Relaxed structures: Al0.25Ga0.75N/AlN on AlN(0001)

Each layer is strained to the substrate's lattice, and an alloy is one quasirandom cell.

A superlattice of the two layers (Al31Ga17N48), relaxed in r2SCAN:
96
Lattice="6.204 0 0 -3.102 5.3728 0 0 0 30.4577" pbc="T T T"
N -0.003 1.828 0.649
N 3.104 1.792 0.62
N -1.52 4.456 0.65
N 1.519 4.458 0.641
Ga 1.553 0.896 1.298
Ga 4.651 0.893 1.307
Al 0.003 3.583 1.29
Ga 3.099 3.581 1.309
N 1.588 0.916 3.248
N 0.036 3.604 3.186
N 4.62 0.877 3.268
N 3.07 3.562 3.273
Ga 0.001 1.8 3.871
Al 3.105 1.792 3.881
Ga -1.542 4.475 3.876
Al 1.546 4.476 3.866
N 0.001 1.794 5.818
N 3.102 1.788 5.777
N -1.546 4.478 5.828
N 1.545 4.478 5.765
Ga 1.553 0.901 6.483
Ga 4.651 0.892 6.469
Ga 0.007 3.583 6.485
Ga 3.094 3.581 6.457
N 1.516 0.915 8.445
N 4.688 0.913 8.433
N 0.002 3.544 8.44
N 3.099 3.585 8.41
Al -0.002 1.793 9.078
Ga 3.104 1.791 9.074
Ga -1.55 4.476 9.085
Ga 1.55 4.479 9.087
N -0.004 1.83 10.986
N 3.104 1.793 11.018
N -1.521 4.457 11.046
N 1.519 4.461 11.041
Ga 1.544 0.901 11.669
Ga 4.657 0.898 11.681
Al 0.002 3.576 11.661
Ga 3.099 3.582 11.691
N 1.584 0.918 13.62
N 4.622 0.878 13.645
N 0.037 3.599 13.559
N 3.069 3.562 13.651
Ga -1.542 4.474 14.249
Al 1.546 4.475 14.243
Ga 0.001 1.799 14.257
Al 3.104 1.792 14.255
N 1.546 4.475 16.145
N 0.001 1.794 16.209
N 3.101 1.79 16.152
N -1.547 4.476 16.205
Al 1.557 0.898 16.777
Al 4.647 0.891 16.765
Al 0.006 3.586 16.783
Al 3.096 3.579 16.762
N 1.553 0.896 18.665
N 4.65 0.893 18.658
N 0.002 3.583 18.668
N 3.099 3.581 18.656
Al -0.001 1.789 19.258
Al 3.102 1.791 19.261
Al -1.553 4.477 19.258
Al 1.552 4.477 19.263
N -0.001 1.79 21.148
N 3.102 1.791 21.149
N -1.552 4.476 21.148
N 1.551 4.477 21.151
Al 1.551 0.895 21.746
Al 4.652 0.895 21.748
Al -0.001 3.581 21.746
Al 3.102 3.581 21.748
N 1.551 0.895 23.636
N 4.652 0.895 23.637
N -0.001 3.581 23.635
N 3.102 3.581 23.637
Al 0 1.79 24.234
Al 3.101 1.79 24.236
Al -1.551 4.477 24.234
Al 1.55 4.477 24.234
N 0 1.79 26.123
N 3.101 1.79 26.126
N -1.551 4.477 26.122
N 1.55 4.477 26.122
Al 1.549 0.894 26.724
Al 4.654 0.894 26.722
Al -0.001 3.581 26.721
Al 3.102 3.583 26.722
N 1.548 0.893 28.615
N 4.655 0.894 28.612
N -0.001 3.581 28.608
N 3.102 3.584 28.612
Al -0.001 1.793 29.214
Al 3.103 1.791 29.199
Al -1.55 4.474 29.214
Al 1.549 4.476 29.209
